Relaxed structures: I41/a SrZnF4(112) on Pnma YF3(101)

1 cell of SrZnF4(112) on 1 of YF3(101), with [11-1] along [010]; the film is strained by +0.4% and −1.4% in the plane and +0.7% along its normal. The learned potential PET-MAD placed the film on the substrate, for up to three pairs of terminations. DFT then relaxed up to 6 Å on each side of the interface, with the rest of the substrate held and the rest of the film rigid, and the same atoms of each slab alone.

The interface (120 F, 12 Sr, 24 Y and 12 Zn atoms), relaxed in r2SCAN+rVV10:
168
Lattice="6.835 0 0 0 7.7075 0 0 0 56" pbc="T T F"
F 1.708 5.775 7.556
F 1.711 2.042 8.097
F 3.787 0.319 8.32
F 6.468 0.318 8.319
Y 1.709 4.046 8.894
Y 1.708 7.634 8.99
F 3.89 3.416 9.112
F 6.363 3.417 9.111
Y 5.126 1.412 9.666
F 0.333 5.754 9.674
F 3.086 5.755 9.674
Y 5.126 4.994 10.289
F 0.44 1.247 10.507
F 2.978 1.247 10.508
F 5.129 7.212 10.898
F 1.71 3.67 11.083
F 5.128 2.976 11.453
F 1.708 7.031 11.782
F 3.86 5.313 12.12
F 6.392 5.312 12.121
Y 1.708 1.484 12.381
F 3.862 0.91 12.93
F 6.391 0.91 12.93
Y 1.708 5.082 12.896
F 0.431 3.228 13.295
F 2.986 3.228 13.295
Y 5.126 6.762 13.367
Y 5.126 2.603 13.816
F 0.431 6.507 14.139
F 2.986 6.507 14.139
F 5.126 4.795 14.534
F 1.709 1.163 14.685
F 5.126 0.525 15.144
F 1.709 4.601 15.295
F 3.849 2.889 15.69
F 6.404 2.889 15.69
Y 1.709 6.794 16.014
Y 1.709 2.634 16.463
F 3.849 6.168 16.534
F 6.404 6.168 16.534
F 0.431 0.785 16.882
F 2.986 0.785 16.882
Y 5.126 4.319 16.953
Y 5.126 0.159 17.402
F 0.431 4.064 17.726
F 2.986 4.064 17.726
F 5.126 2.352 18.12
F 1.709 6.427 18.271
F 5.126 5.79 18.731
F 1.709 2.158 18.882
F 3.849 0.446 19.276
F 6.404 0.446 19.276
Y 1.709 4.35 19.6
Y 1.709 0.191 20.049
F 3.849 3.725 20.12
F 6.404 3.725 20.12
Y 5.126 1.875 20.54
F 0.431 6.049 20.468
F 2.986 6.049 20.468
Y 5.126 5.423 20.988
F 0.431 1.62 21.312
F 2.986 1.62 21.312
F 5.126 7.616 21.707
F 1.709 3.984 21.858
F 5.126 3.346 22.317
F 1.709 7.422 22.468
F 3.849 5.71 22.863
F 6.404 5.71 22.863
Y 1.709 1.907 23.186
Y 1.719 5.46 23.646
F 3.834 1.274 23.726
F 6.403 1.292 23.715
F 0.448 3.61 24.068
F 2.971 3.6 24.067
Y 5.138 7.126 24.115
Y 5.122 3.007 24.584
F 0.476 6.885 24.889
F 3.011 6.854 24.995
F 5.106 5.165 25.209
F 1.678 1.487 25.486
F 5.125 0.846 25.891
F 1.716 4.96 26.124
F 3.874 3.233 26.447
F 6.41 3.28 26.45
Y 1.679 7.108 26.85
Y 1.681 2.988 27.194
F 6.401 6.411 27.154
F 3.769 6.391 27.539
F 2.934 1.107 27.724
F 0.437 1.057 27.799
Y 5.173 4.596 27.919
Y 5.073 0.477 28.072
F 3.002 4.043 28.556
F 5.316 2.518 28.689
F 0.445 4.202 28.678
F 5.779 6.646 29.415
F 1.873 6.832 29.564
F 4.137 0.848 30.16
F 4.785 4.545 30.164
F 1.403 2.192 30.499
Zn 2.341 0.511 30.841
Sr 2.318 4.555 30.812
Sr 5.826 2.555 31.097
Zn 5.649 6.234 31.305
F 0.064 4.812 31.648
F 6.354 0.27 31.818
F 3.787 6.29 31.802
F 3.674 2.926 32.205
F 2.115 0.345 32.745
F 6.328 2.882 33.454
F 1.985 4.705 33.454
F 5.971 6.109 33.825
Zn 3.544 2.676 34.105
Sr 0.136 0.661 34.184
Zn 0.212 4.523 34.162
Sr 3.532 6.485 34.194
F 4.519 1.015 34.387
F 1.885 2.222 34.968
F 4.222 4.233 35.007
F 1.506 6.769 35.457
F 0.091 4.211 36.077
F 4.226 6.784 36.538
F 6.597 0.981 36.584
F 3.891 2.27 37.101
Zn 4.887 0.658 37.399
Sr 1.469 2.596 37.376
Sr 4.871 4.531 37.375
Zn 1.452 6.467 37.353
F 2.45 4.859 37.66
F 2.11 0.342 38.215
F 6.578 6.145 38.171
F 6.248 2.916 38.676
F 4.832 0.357 39.296
F 2.132 2.93 39.757
F 4.503 4.835 39.803
F 1.797 6.124 40.32
Sr 2.777 0.678 40.594
Zn 6.194 2.613 40.572
Zn 2.793 4.512 40.618
Sr 6.211 6.45 40.595
F 0.357 1.005 40.879
F 4.485 2.291 41.39
F 0.017 4.196 41.434
F 4.155 6.769 41.895
F 2.739 4.211 42.515
F 2.41 0.981 43.022
F 0.039 6.784 42.976
F 6.57 2.352 43.446
Zn 0.642 0.704 43.82
Sr 4.118 2.588 43.782
Zn 4.086 6.617 43.803
Sr 0.711 4.571 43.852
F 5.016 4.941 44.285
F 4.938 0.414 44.595
F 2.435 6.172 44.645
F 2.113 2.99 45.108
F 0.768 0.483 45.706
F 5.008 2.892 46.024
F 0.184 5.082 46.202
Zn 5.113 4.722 46.47
F 4.496 6.462 46.816
Zn 2.122 2.689 47.034
Sr 2.017 6.544 47.09
Sr 5.67 0.868 47.187
F 3.161 1.11 47.42
F 3.169 4.301 47.405
F 0.421 2.601 47.793
F 0.251 7.189 48.401

The strained slab of I41/a SrZnF4(112) alone (48 F, 12 Sr and 12 Zn atoms), relaxed in r2SCAN+rVV10:
72
Lattice="6.835 0 0 0 7.7075 0 0 0 32" pbc="T T F"
F 4.021 3.817 6.58
F 3.832 0.698 7.19
F 1.099 2.184 7.573
F 1.089 6.706 7.594
Sr 5.427 2.421 7.794
Sr 2.247 4.46 7.885
Zn 2.141 0.608 7.964
F 6.606 4.53 8.172
Zn 5.993 6.269 8.536
F 4.083 5.917 8.785
F 6.073 0.397 8.978
F 3.489 2.805 9.269
F 2.143 0.311 9.889
F 1.822 4.854 10.312
F 6.121 2.889 10.418
F 6.084 6.046 10.711
Sr 3.548 6.426 11.134
Sr 0.138 0.71 11.211
Zn 3.634 2.598 11.156
Zn 0.21 4.369 11.191
F 4.512 0.942 11.559
F 1.828 2.398 11.919
F 4.164 4.224 12.037
F 1.505 6.766 12.476
F 0.09 4.208 13.096
F 6.596 0.978 13.603
F 4.225 6.781 13.557
F 3.89 2.267 14.12
Zn 4.886 0.655 14.418
Sr 1.468 2.593 14.395
Sr 4.87 4.528 14.394
Zn 1.451 6.464 14.372
F 2.449 4.856 14.679
F 2.109 0.339 15.234
F 6.577 6.142 15.19
F 6.247 2.913 15.695
F 4.832 0.354 16.315
F 2.131 2.927 16.776
F 4.503 4.832 16.822
F 1.797 6.121 17.339
Sr 2.777 0.675 17.613
Zn 6.193 2.61 17.591
Zn 2.792 4.509 17.637
Sr 6.21 6.447 17.614
F 0.356 1.002 17.898
F 4.484 2.288 18.409
F 0.016 4.193 18.453
F 4.154 6.766 18.914
F 2.738 4.208 19.534
F 2.409 0.978 20.041
F 0.038 6.781 19.995
F 6.569 2.349 20.465
Zn 0.641 0.701 20.839
Sr 4.117 2.585 20.801
Zn 4.085 6.614 20.822
Sr 0.71 4.568 20.871
F 5.015 4.938 21.304
F 4.937 0.411 21.614
F 2.434 6.169 21.665
F 2.112 2.987 22.127
F 0.767 0.48 22.725
F 5.008 2.889 23.044
F 0.183 5.079 23.221
Zn 5.112 4.719 23.489
F 4.495 6.459 23.835
Zn 2.121 2.686 24.053
Sr 2.016 6.541 24.109
Sr 5.669 0.865 24.206
F 3.16 1.107 24.439
F 3.168 4.298 24.424
F 0.42 2.598 24.812
F 0.25 7.186 25.421
